Relaxed structures from a DFT study of these cases:
- bis(ethylcyclopentadienyl)ruthenium adsorbed on a full inhibitor layer of butylphosphonic acid (bound by BuPO3H2 + OH* → PC4H10O3* + H2O; 5.6 per nm²) on Cu2O(100) with 5.6 bridging OH per nm² (a model of copper's native oxide)
- the reaction [C4H9O3P]H* + Ru(EtCp)2 → [C4H9O3P]Ru(EtCp)* + EtCpH (Ru(EtCp)2 = bis(ethylcyclopentadienyl)ruthenium) at a full inhibitor layer of butylphosphonic acid (bound by BuPO3H2 + OH* → PC4H10O3* + H2O; 5.6 per nm²) on Cu2O(100) with 5.6 bridging OH per nm² (a model of copper's native oxide)
- bis(ethylcyclopentadienyl)ruthenium adsorbed on a full inhibitor layer of butylphosphonic acid (bound by BuPO3H2 + OH* → PC4H10O3* + H2O; 5.6 per nm²), less one molecule per cell, on Cu2O(100) with 5.6 bridging OH per nm² (a model of copper's native oxide)
- the reaction Ru(EtCp)2 → C14H17Ru* + H* (by C-H scission; Ru(EtCp)2 = bis(ethylcyclopentadienyl)ruthenium) at a full inhibitor layer of butylphosphonic acid (bound by BuPO3H2 + OH* → PC4H10O3* + H2O; 5.6 per nm²), less one molecule per cell, on Cu2O(100) with 5.6 bridging OH per nm² (a model of copper's native oxide)
- the reaction [C4H9O3P]H* + Ru(EtCp)2 → [C4H9O3P]Ru(EtCp)* + EtCpH (Ru(EtCp)2 = bis(ethylcyclopentadienyl)ruthenium) at a full inhibitor layer of butylphosphonic acid (bound by BuPO3H2 + OH* → PC4H10O3* + H2O; 5.6 per nm²), less one molecule per cell, on Cu2O(100) with 5.6 bridging OH per nm² (a model of copper's native oxide)

They can include metastable forms and reference structures, such as a clean host or a free molecule. Learned potentials proposed many of the starting structures, and made any amorphous part.

A slab (C32Cu64H88O56P8), relaxed in r2SCAN+rVV10 with the first 56 atoms held:
248
Lattice="11.9648 0 0 0 11.9648 0 0 0 30" pbc="T T F"
H 2.984 0.804 6.008
H 8.967 0.816 6.012
H 5.975 3.802 6.002
H 11.955 3.81 6.005
H 2.991 6.791 6.003
H 8.97 6.787 6
H 5.982 9.79 6.003
H 11.963 9.783 6.015
O 5.976 2.989 6.521
O 11.957 2.994 6.521
O 2.989 5.976 6.522
O 8.971 5.975 6.521
O 5.98 8.975 6.521
O 11.962 8.967 6.53
O 2.984 11.954 6.526
O 8.966 11.963 6.525
Cu 1.565 0.014 7.71
Cu 4.402 0.014 7.711
Cu 7.549 0.019 7.712
Cu 10.384 0.017 7.71
Cu 1.411 3.013 7.706
Cu 4.558 3.011 7.706
Cu 7.394 3.013 7.707
Cu 10.54 3.014 7.707
Cu 1.57 6.001 7.707
Cu 4.406 5.999 7.709
Cu 7.552 5.999 7.706
Cu 10.388 6.001 7.708
Cu 1.416 8.988 7.714
Cu 4.563 8.997 7.707
Cu 7.397 8.995 7.708
Cu 10.542 8.988 7.713
O 5.975 0.001 8.656
O 2.984 2.989 8.651
O 8.967 2.991 8.653
O 5.98 5.982 8.652
O 11.962 5.983 8.652
O 2.992 8.972 8.655
O 8.968 8.971 8.656
O 11.957 11.963 8.655
Cu 2.983 1.487 9.713
Cu 5.978 1.505 9.71
Cu 8.969 1.488 9.714
Cu 11.959 1.503 9.708
Cu 2.985 4.491 9.708
Cu 5.98 4.481 9.716
Cu 8.97 4.493 9.71
Cu 11.96 4.482 9.714
Cu 2.989 7.469 9.715
Cu 5.978 7.486 9.708
Cu 8.969 7.469 9.718
Cu 11.961 7.485 9.71
Cu 2.986 10.476 9.71
Cu 5.977 10.463 9.717
Cu 8.969 10.476 9.71
Cu 11.958 10.46 9.715
O 5.975 2.99 10.79
O 11.956 2.989 10.787
O 2.983 5.976 10.787
O 8.967 5.977 10.791
O 5.975 8.97 10.788
O 11.957 8.969 10.791
O 2.982 11.962 10.789
O 8.966 11.962 10.789
Cu 1.452 2.948 11.903
Cu 7.436 2.949 11.906
Cu 4.502 2.955 11.887
Cu 10.486 2.954 11.886
Cu 1.512 5.945 11.887
Cu 4.444 5.938 11.904
Cu 7.494 5.944 11.888
Cu 10.428 5.939 11.906
Cu 1.453 8.93 11.906
Cu 4.503 8.936 11.887
Cu 7.435 8.93 11.905
Cu 10.484 8.936 11.889
Cu 1.511 11.927 11.888
Cu 4.444 11.922 11.904
Cu 7.494 11.928 11.887
Cu 10.426 11.922 11.905
O 2.986 2.914 12.903
O 8.97 2.913 12.904
O 5.978 5.904 12.904
O 11.962 5.905 12.905
O 2.988 8.896 12.904
O 8.968 8.897 12.905
O 5.977 11.888 12.904
O 11.96 11.887 12.905
Cu 5.868 1.568 13.782
Cu 11.852 1.568 13.781
Cu 2.878 4.559 13.782
Cu 8.862 4.559 13.782
Cu 5.87 7.55 13.781
Cu 11.85 7.551 13.783
Cu 2.879 10.542 13.781
Cu 8.859 10.543 13.783
Cu 2.955 1.33 13.901
Cu 8.936 1.329 13.902
Cu 5.944 4.321 13.902
Cu 11.928 4.321 13.902
Cu 2.954 7.312 13.901
Cu 8.939 7.313 13.902
Cu 5.946 10.304 13.901
Cu 11.926 10.303 13.903
O 5.888 2.89 15.186
O 11.873 2.889 15.185
O 2.898 5.881 15.185
O 8.883 5.881 15.185
O 5.891 8.872 15.184
O 11.87 8.872 15.186
O 2.9 11.864 15.184
O 8.879 11.864 15.186
O 2.383 2.793 15.689
O 8.364 2.794 15.688
O 5.373 5.784 15.688
O 11.358 5.783 15.69
O 2.381 8.777 15.687
O 8.366 8.776 15.689
O 5.375 11.766 15.689
O 11.355 11.767 15.688
P 0.993 2.699 16.292
P 6.973 2.701 16.293
P 3.983 5.692 16.292
P 9.967 5.691 16.293
P 0.991 8.683 16.293
P 6.975 8.682 16.292
P 3.984 11.673 16.292
P 9.965 11.675 16.293
H 0.223 0.625 16.382
H 6.206 0.626 16.383
H 3.214 3.617 16.384
H 9.196 3.617 16.382
H 0.224 6.608 16.384
H 6.205 6.607 16.381
H 3.213 9.599 16.381
H 9.196 9.6 16.384
O 0.765 1.321 16.96
O 6.746 1.323 16.962
O 3.753 4.315 16.963
O 9.737 4.313 16.961
O 0.764 7.306 16.962
O 6.747 7.303 16.959
O 3.755 10.295 16.96
O 9.736 10.298 16.963
H 4.139 1.841 17.326
H 10.121 1.843 17.326
H 1.147 4.832 17.326
H 7.129 4.834 17.325
H 4.14 7.826 17.324
H 10.121 7.824 17.326
H 1.147 10.816 17.326
H 7.128 10.814 17.327
C 3.786 0.86 17.65
C 9.768 0.863 17.65
C 0.794 3.851 17.65
C 6.776 3.854 17.649
C 3.786 6.846 17.649
C 9.768 6.843 17.65
C 0.794 9.836 17.65
C 6.776 9.833 17.65
H 2.713 0.942 17.829
H 8.695 0.946 17.829
H 5.703 3.936 17.829
H 11.686 3.932 17.829
H 2.713 6.928 17.828
H 8.696 6.925 17.829
H 5.703 9.914 17.829
H 11.686 9.918 17.829
H 5.571 0.293 18.736
H 11.553 0.297 18.737
H 2.58 3.282 18.736
H 8.561 3.286 18.736
H 5.572 6.28 18.736
H 11.554 6.277 18.736
H 2.58 9.27 18.736
H 8.562 9.267 18.736
C 4.506 0.423 18.929
C 10.488 0.426 18.93
C 1.515 3.414 18.929
C 7.496 3.417 18.929
C 4.506 6.41 18.928
C 10.489 6.407 18.929
C 1.514 9.4 18.929
C 7.496 9.396 18.929
H 1.126 2.444 19.257
H 7.107 2.447 19.257
H 4.119 5.438 19.255
H 10.101 5.435 19.256
H 1.127 8.428 19.255
H 7.109 8.425 19.255
H 4.118 11.416 19.255
H 10.101 11.42 19.255
H 4.64 2.431 19.679
H 10.622 2.435 19.679
H 1.653 5.423 19.675
H 7.634 5.426 19.676
H 4.64 8.418 19.677
H 10.623 8.415 19.678
H 1.648 11.408 19.678
H 7.63 11.404 19.678
C 4.323 1.446 20.045
C 10.305 1.449 20.045
C 1.335 4.439 20.043
C 7.315 4.442 20.043
C 4.324 7.433 20.043
C 10.307 7.43 20.044
C 1.332 10.423 20.044
C 7.314 10.419 20.044
H 3.258 1.539 20.278
H 9.239 1.543 20.277
H 0.27 4.535 20.277
H 6.25 4.538 20.276
H 3.258 7.527 20.276
H 9.241 7.524 20.278
H 0.266 10.516 20.277
H 6.248 10.512 20.278
H 0.185 1.043 21.112
H 6.169 1.04 21.111
H 3.181 4.031 21.109
H 9.161 4.033 21.11
H 0.189 7.024 21.11
H 6.169 7.027 21.11
H 3.178 10.017 21.111
H 9.16 10.014 21.111
C 5.096 1.098 21.309
C 11.077 1.102 21.31
C 2.108 4.092 21.308
C 8.087 4.095 21.308
C 5.096 7.086 21.308
C 11.08 7.083 21.309
C 2.104 10.076 21.309
C 8.086 10.072 21.309
H 4.782 0.13 21.709
H 10.762 0.134 21.71
H 1.792 3.126 21.71
H 7.771 3.129 21.71
H 4.781 6.119 21.709
H 10.766 6.115 21.709
H 1.791 9.108 21.709
H 7.773 9.104 21.709
H 4.939 1.847 22.089
H 10.92 1.851 22.089
H 1.954 4.843 22.086
H 7.933 4.846 22.086
H 4.939 7.836 22.087
H 10.923 7.832 22.088
H 1.948 10.825 22.088
H 7.929 10.821 22.088

A slab (C42Cu64H97O54P7Ru), relaxed in r2SCAN+rVV10 with the first 56 atoms held:
265
Lattice="11.9648 0 0 0 11.9648 0 0 0 35" pbc="T T F"
H 2.984 0.804 6.008
H 8.967 0.816 6.012
H 5.975 3.802 6.002
H 11.955 3.81 6.005
H 2.991 6.791 6.003
H 8.97 6.787 6
H 5.982 9.79 6.003
H 11.963 9.783 6.015
O 5.976 2.989 6.521
O 11.957 2.994 6.521
O 2.989 5.976 6.522
O 8.971 5.975 6.521
O 5.98 8.975 6.521
O 11.962 8.967 6.53
O 2.984 11.954 6.526
O 8.966 11.963 6.525
Cu 1.565 0.014 7.71
Cu 4.402 0.014 7.711
Cu 7.549 0.019 7.712
Cu 10.384 0.017 7.71
Cu 1.411 3.013 7.706
Cu 4.558 3.011 7.706
Cu 7.394 3.013 7.707
Cu 10.54 3.014 7.707
Cu 1.57 6.001 7.707
Cu 4.406 5.999 7.708
Cu 7.552 5.999 7.706
Cu 10.388 6.001 7.708
Cu 1.416 8.988 7.714
Cu 4.563 8.997 7.707
Cu 7.397 8.995 7.708
Cu 10.542 8.988 7.713
O 5.975 0.001 8.656
O 2.984 2.989 8.651
O 8.967 2.991 8.653
O 5.98 5.982 8.652
O 11.962 5.983 8.652
O 2.992 8.972 8.655
O 8.968 8.971 8.656
O 11.957 11.963 8.655
Cu 2.983 1.487 9.713
Cu 5.978 1.505 9.71
Cu 8.969 1.488 9.714
Cu 11.959 1.503 9.708
Cu 2.985 4.491 9.708
Cu 5.98 4.481 9.716
Cu 8.97 4.493 9.71
Cu 11.96 4.482 9.714
Cu 2.989 7.469 9.715
Cu 5.978 7.486 9.708
Cu 8.969 7.469 9.718
Cu 11.961 7.485 9.71
Cu 2.986 10.476 9.71
Cu 5.977 10.463 9.717
Cu 8.969 10.476 9.71
Cu 11.958 10.46 9.715
O 6.021 2.989 10.788
O 11.96 2.99 10.776
O 3 5.978 10.782
O 8.944 5.975 10.781
O 0.034 8.973 10.807
O 5.941 8.971 10.8
O 2.984 11.963 10.794
O 8.928 11.959 10.794
Cu 1.51 3.003 11.819
Cu 1.504 6.045 11.84
Cu 7.489 2.925 11.894
Cu 10.472 2.923 11.853
Cu 4.554 2.991 11.882
Cu 4.462 5.947 11.885
Cu 7.496 5.953 11.902
Cu 10.414 6.017 11.873
Cu 7.434 8.91 11.881
Cu 10.5 8.93 11.885
Cu 4.464 8.957 11.905
Cu 1.49 11.897 11.867
Cu 4.438 11.924 11.914
Cu 7.482 11.894 11.935
Cu 10.402 11.875 11.899
Cu 1.487 8.981 11.961
O 11.951 6.149 12.845
O 8.995 2.835 12.928
O 3.021 3.026 12.869
O 5.974 5.936 12.912
O 8.963 8.828 12.889
O 11.942 11.797 12.892
O 3.006 8.944 13.024
O 5.947 11.877 12.961
Cu 2.832 1.409 13.726
Cu 0.079 4.52 13.728
Cu 8.963 4.534 13.713
Cu 2.759 4.664 13.714
Cu 11.961 1.442 13.802
Cu 5.996 1.576 13.763
Cu 5.78 7.564 13.763
Cu 8.955 10.461 13.789
Cu 9.078 1.239 13.913
Cu 6.173 4.377 13.894
Cu 8.961 7.268 13.935
Cu 0.072 7.684 13.892
Cu 5.839 10.301 13.895
Cu 2.999 7.351 13.979
Cu 2.91 10.533 13.991
Cu 0.104 10.352 14.058
O 0.189 2.995 14.776
O 2.755 0.108 15.089
O 6.183 2.919 15.097
O 5.732 8.889 15.135
O 9.045 5.791 15.173
O 2.874 5.893 15.188
O 9.037 11.764 15.186
O 0.206 8.939 15.325
H 11.555 3.092 15.53
O 11.544 5.912 15.666
O 8.211 8.707 15.677
O 8.594 2.57 15.832
O 5.314 5.522 15.804
O 11.515 11.75 15.801
O 2.627 9.147 16.134
P 10.176 5.629 16.239
P 7.151 2.578 16.265
P 3.883 5.417 16.279
P 6.814 8.676 16.252
P 10.119 11.552 16.305
H 9.447 3.506 16.371
H 6.055 6.57 16.422
H 0.484 6.684 16.412
H 9.204 9.533 16.351
P 3.105 0.55 16.544
H 1.553 2.247 16.451
H 3.954 3.125 16.461
P 1.205 8.779 16.51
O 4.291 1.482 16.613
O 3.452 3.962 16.66
H 5.707 1.123 16.77
O 6.735 1.162 16.781
O 10.154 4.167 16.782
O 9.863 10.113 16.875
H 3.116 10.345 16.857
O 1.067 7.312 16.996
O 6.52 7.326 16.961
H 0.819 0.83 17.136
H 6.958 10.859 17.146
C 1.712 1.454 17.192
H 7.19 4.719 17.276
H 10.056 7.722 17.302
O 3.406 11.212 17.348
H 10.121 1.641 17.508
H 3.753 7.403 17.522
C 6.571 9.906 17.519
C 6.916 3.72 17.625
C 9.809 6.706 17.622
C 9.787 0.629 17.738
H 5.492 10.033 17.653
C 3.624 6.347 17.783
H 8.725 6.685 17.777
H 0.869 10.77 17.761
H 8.703 0.664 17.864
H 5.847 3.744 17.854
H 1.001 3.936 18.026
H 2.573 6.227 18.043
C 0.742 9.708 17.968
H 11.647 9.539 18.157
C 1.927 2.077 18.571
H 2.943 2.475 18.646
H 8.777 3.241 18.617
H 5.56 6.026 18.713
H 11.633 6.352 18.73
H 8.316 9.396 18.685
H 11.877 2.802 18.788
C 0.931 3.202 18.837
C 7.239 9.516 18.839
H 11.537 0.162 18.93
C 7.718 3.331 18.871
C 10.554 6.357 18.912
H 2.659 9.299 18.89
C 10.447 0.14 19.031
C 4.502 5.965 18.972
H 7.389 2.349 19.227
H 10.285 5.344 19.23
H 6.858 8.543 19.168
C 1.599 9.274 19.162
H 10.175 11.061 19.218
H 4.3 4.925 19.259
H 1.831 1.315 19.353
H 1.369 8.234 19.413
H 7.8 5.352 19.606
H 7.356 11.526 19.592
H 10.457 8.367 19.662
H 4.435 7.92 19.841
C 6.998 10.548 19.931
H 10.274 2.039 20.024
C 7.556 4.353 19.99
C 10.234 7.355 20.021
H 5.92 10.666 20.09
H 1.573 11.201 20.094
C 10.048 0.989 20.233
C 1.168 3.876 20.181
H 2.105 4.443 20.175
C 4.222 6.891 20.152
H 9.156 7.342 20.222
H 6.505 4.389 20.287
H 8.963 0.937 20.371
H 0.366 4.573 20.432
H 3.151 6.865 20.384
C 1.395 10.159 20.383
H 3.51 0.405 20.621
H 3.993 3.061 20.652
H 0.349 10.109 20.705
H 1.247 3.14 20.986
H 9.483 4.07 20.954
H 0.118 7.124 21.132
H 8.755 10.01 21.077
C 8.42 4.047 21.206
H 6.099 6.615 21.208
H 3.362 9.787 21.206
C 7.683 10.157 21.233
C 4.199 0.92 21.273
C 4.466 2.323 21.281
C 11.003 7.091 21.308
H 11.837 0.626 21.402
C 5.024 6.558 21.401
C 10.751 0.569 21.516
C 2.318 9.786 21.535
H 8.197 3.053 21.603
H 7.278 9.217 21.621
H 10.765 6.106 21.717
H 4.801 5.547 21.754
H 10.504 11.503 21.784
H 2.095 8.785 21.915
H 8.252 4.774 22.005
H 7.558 10.921 22.002
H 10.767 7.835 22.073
H 4.793 7.251 22.214
C 5.029 0.315 22.266
C 5.458 2.577 22.278
H 10.464 1.208 22.355
H 2.237 10.495 22.362
H 5.868 3.543 22.529
H 5.068 11.225 22.499
C 5.821 1.332 22.89
H 0.791 2.017 22.917
Ru 3.699 1.744 23.241
H 7.819 0.833 23.389
C 1.57 2.016 23.662
H 2.163 4.173 23.779
C 6.894 1.115 23.911
C 2.292 3.158 24.123
H 7.532 3.17 24.193
H 1.686 11.829 24.254
C 2.045 0.874 24.376
H 6.626 0.253 24.53
C 7.172 2.329 24.788
H 4.435 10.884 24.894
C 3.209 2.715 25.126
C 3.066 1.299 25.288
H 6.265 2.648 25.303
H 7.936 2.104 25.534
H 3.894 3.343 25.679
H 2.961 10.476 25.768
C 3.936 10.957 25.862
C 3.796 0.45 26.281
H 4.785 0.885 26.456
H 4.513 10.391 26.595
H 3.269 0.502 27.242

A slab (C42Cu64H97O54P7Ru), relaxed in r2SCAN+rVV10 with the first 56 atoms held:
265
Lattice="11.9648 0 0 0 11.9648 0 0 0 35" pbc="T T F"
H 2.984 0.804 6.008
H 8.967 0.816 6.012
H 5.975 3.802 6.002
H 11.955 3.81 6.005
H 2.991 6.791 6.003
H 8.97 6.787 6
H 5.982 9.79 6.003
H 11.963 9.783 6.015
O 5.976 2.989 6.521
O 11.957 2.994 6.521
O 2.989 5.976 6.522
O 8.971 5.975 6.521
O 5.98 8.975 6.521
O 11.962 8.967 6.53
O 2.984 11.954 6.526
O 8.966 11.963 6.525
Cu 1.565 0.014 7.71
Cu 4.402 0.014 7.711
Cu 7.549 0.019 7.712
Cu 10.384 0.017 7.71
Cu 1.411 3.013 7.706
Cu 4.558 3.011 7.706
Cu 7.394 3.013 7.707
Cu 10.54 3.014 7.707
Cu 1.57 6.001 7.707
Cu 4.406 5.999 7.708
Cu 7.552 5.999 7.706
Cu 10.388 6.001 7.708
Cu 1.416 8.988 7.714
Cu 4.563 8.997 7.707
Cu 7.397 8.995 7.708
Cu 10.542 8.988 7.713
O 5.975 0.001 8.656
O 2.984 2.989 8.651
O 8.967 2.991 8.653
O 5.98 5.982 8.652
O 11.962 5.983 8.652
O 2.992 8.972 8.655
O 8.968 8.971 8.656
O 11.957 11.963 8.655
Cu 2.983 1.487 9.713
Cu 5.978 1.505 9.71
Cu 8.969 1.488 9.714
Cu 11.959 1.503 9.708
Cu 2.985 4.491 9.708
Cu 5.98 4.481 9.716
Cu 8.97 4.493 9.71
Cu 11.96 4.482 9.714
Cu 2.989 7.469 9.715
Cu 5.978 7.486 9.708
Cu 8.969 7.469 9.718
Cu 11.961 7.485 9.71
Cu 2.986 10.476 9.71
Cu 5.977 10.463 9.717
Cu 8.969 10.476 9.71
Cu 11.958 10.46 9.715
O 0.006 2.99 10.774
O 6.015 2.989 10.787
O 3.006 5.977 10.784
O 8.93 5.974 10.78
O 0.042 8.973 10.806
O 5.927 8.972 10.8
O 2.988 11.963 10.793
O 8.935 11.96 10.793
Cu 10.477 2.925 11.838
Cu 1.521 3.015 11.814
Cu 1.51 6.06 11.84
Cu 7.487 2.926 11.885
Cu 4.549 3.01 11.883
Cu 4.463 5.958 11.894
Cu 7.483 5.969 11.903
Cu 10.409 6.038 11.86
Cu 7.424 8.923 11.873
Cu 10.498 8.942 11.871
Cu 4.457 8.957 11.913
Cu 1.501 11.898 11.872
Cu 4.446 11.929 11.904
Cu 7.486 11.903 11.93
Cu 10.411 11.877 11.898
Cu 1.489 8.983 11.967
O 11.947 6.193 12.827
O 8.998 2.835 12.907
O 3.021 3.056 12.876
O 5.971 5.967 12.929
O 8.959 8.859 12.873
O 11.952 11.798 12.891
O 3.002 8.936 13.039
O 5.952 11.889 12.956
Cu 2.884 1.434 13.73
Cu 8.969 4.538 13.679
Cu 0.078 4.556 13.695
Cu 2.752 4.683 13.738
Cu 0.012 1.452 13.781
Cu 5.976 1.585 13.762
Cu 5.771 7.593 13.784
Cu 8.941 10.48 13.788
Cu 9.067 1.242 13.897
Cu 6.156 4.395 13.892
Cu 8.962 7.299 13.91
Cu 0.077 7.71 13.901
Cu 5.833 10.323 13.905
Cu 2.982 7.349 14.006
Cu 2.943 10.53 13.995
Cu 0.122 10.364 14.069
O 0.2 3.021 14.728
O 2.86 0.117 15.077
O 6.161 2.932 15.089
O 9.051 5.809 15.124
O 2.851 5.898 15.226
O 5.721 8.922 15.159
O 9.022 11.778 15.183
O 0.217 8.956 15.343
H 11.581 3.119 15.495
O 11.548 5.943 15.637
O 8.203 8.737 15.678
O 8.581 2.588 15.793
O 5.292 5.539 15.821
O 11.502 11.76 15.783
P 7.144 2.595 16.247
P 10.178 5.641 16.192
O 2.63 9.15 16.171
H 9.443 3.514 16.31
P 3.868 5.434 16.314
P 6.811 8.696 16.264
P 10.109 11.57 16.297
H 1.597 2.253 16.39
H 6.038 6.583 16.415
H 0.483 6.703 16.418
H 9.196 9.553 16.353
H 3.952 3.142 16.523
P 1.203 8.793 16.538
P 3.135 0.556 16.551
O 4.306 1.501 16.681
O 3.449 3.981 16.714
O 10.165 4.169 16.708
H 5.705 1.15 16.793
O 6.74 1.183 16.777
O 6.525 7.333 16.95
O 9.857 10.135 16.876
H 3.121 10.348 16.876
H 0.82 0.825 17
O 1.05 7.324 17.019
C 1.707 1.447 17.126
H 7.187 4.748 17.24
H 6.965 10.861 17.212
H 10.055 7.712 17.294
O 3.419 11.217 17.359
H 10.089 1.675 17.466
H 3.729 7.434 17.522
C 6.924 3.75 17.6
C 9.791 6.691 17.588
C 6.594 9.896 17.57
C 9.784 0.659 17.721
H 8.706 6.678 17.726
H 5.52 10.011 17.749
H 5.857 3.772 17.839
C 3.624 6.383 17.81
H 0.87 10.784 17.804
H 8.702 0.674 17.866
H 1.028 3.959 17.981
C 0.727 9.72 17.994
H 2.582 6.252 18.099
H 11.625 9.56 18.152
C 1.827 2.046 18.525
H 11.778 2.815 18.493
H 8.803 3.344 18.59
H 8.388 9.314 18.616
H 2.834 2.436 18.694
C 0.822 3.176 18.72
H 5.59 6.053 18.668
H 11.596 6.263 18.701
C 7.74 3.381 18.841
C 7.328 9.456 18.841
H 11.567 0.248 18.88
C 10.516 6.3 18.876
C 10.482 0.209 19.008
C 4.546 6.046 18.982
H 2.606 9.399 19.023
H 7.466 2.375 19.179
H 10.212 5.292 19.175
H 6.943 8.482 19.162
C 1.537 9.261 19.211
H 10.232 11.13 19.221
H 1.673 1.272 19.286
H 4.322 5.038 19.351
H 1.382 8.188 19.363
H 7.777 5.383 19.614
H 10.479 8.299 19.646
H 7.511 11.443 19.648
H 4.494 8.071 19.675
H 10.293 2.129 19.953
H 5.418 2.273 20.039
C 7.524 4.378 19.973
C 10.22 7.292 19.994
C 7.206 10.448 19.99
C 0.869 3.745 20.128
C 4.364 7.069 20.102
C 10.094 1.081 20.198
H 6.461 4.41 20.228
H 9.14 7.312 20.184
H 1.853 4.169 20.346
H 0.123 4.526 20.277
H 6.158 10.542 20.296
H 1.321 11.081 20.332
H 9.013 1.011 20.359
H 4.221 11.86 20.423
H 3.33 7.031 20.463
C 1.157 10.009 20.482
H 0.083 9.886 20.666
C 4.645 2.065 20.764
H 0.688 2.96 20.866
H 6.366 6.969 20.935
H 9.103 9.897 20.877
C 4.016 0.802 20.972
H 9.403 4.032 21.011
H 0.081 6.966 21.114
C 8.33 4.05 21.22
C 8.058 10.014 21.176
H 11.912 0.8 21.347
C 5.327 6.903 21.27
C 10.966 6.991 21.285
C 10.829 0.72 21.481
H 8.049 3.068 21.607
H 7.722 9.05 21.567
H 3.014 9.724 21.572
C 4.051 3.003 21.665
H 4.301 4.051 21.748
H 10.676 6.021 21.695
C 1.945 9.532 21.695
H 5.21 5.935 21.764
H 1.818 8.457 21.847
H 10.611 11.66 21.793
C 3.035 0.966 21.997
H 8.154 4.786 22.008
H 5.167 7.678 22.022
H 10.766 7.749 22.047
H 8.026 10.734 21.992
H 10.545 1.386 22.299
H 2.395 0.188 22.383
C 3.047 2.33 22.435
H 7.853 0.832 22.556
H 1.618 10.031 22.61
Ru 4.996 1.43 22.827
H 1.372 3.535 22.933
C 7.069 0.926 23.292
H 6.232 10.815 23.441
C 2.142 2.951 23.453
H 0.798 1.282 23.806
H 7.176 3.089 23.843
C 6.215 11.845 23.761
C 6.712 2.125 23.98
H 2.712 3.671 24.046
C 1.467 1.936 24.368
H 4.855 4.441 24.446
C 5.334 0.443 24.734
H 2.21 1.306 24.862
C 5.637 1.836 24.879
H 0.874 2.435 25.135
H 4.57 11.872 25.28
C 5.191 4.255 25.468
H 6.242 4.544 25.529
C 4.999 2.789 25.841
H 3.933 2.558 25.918
H 4.63 4.905 26.14
H 5.418 2.614 26.84
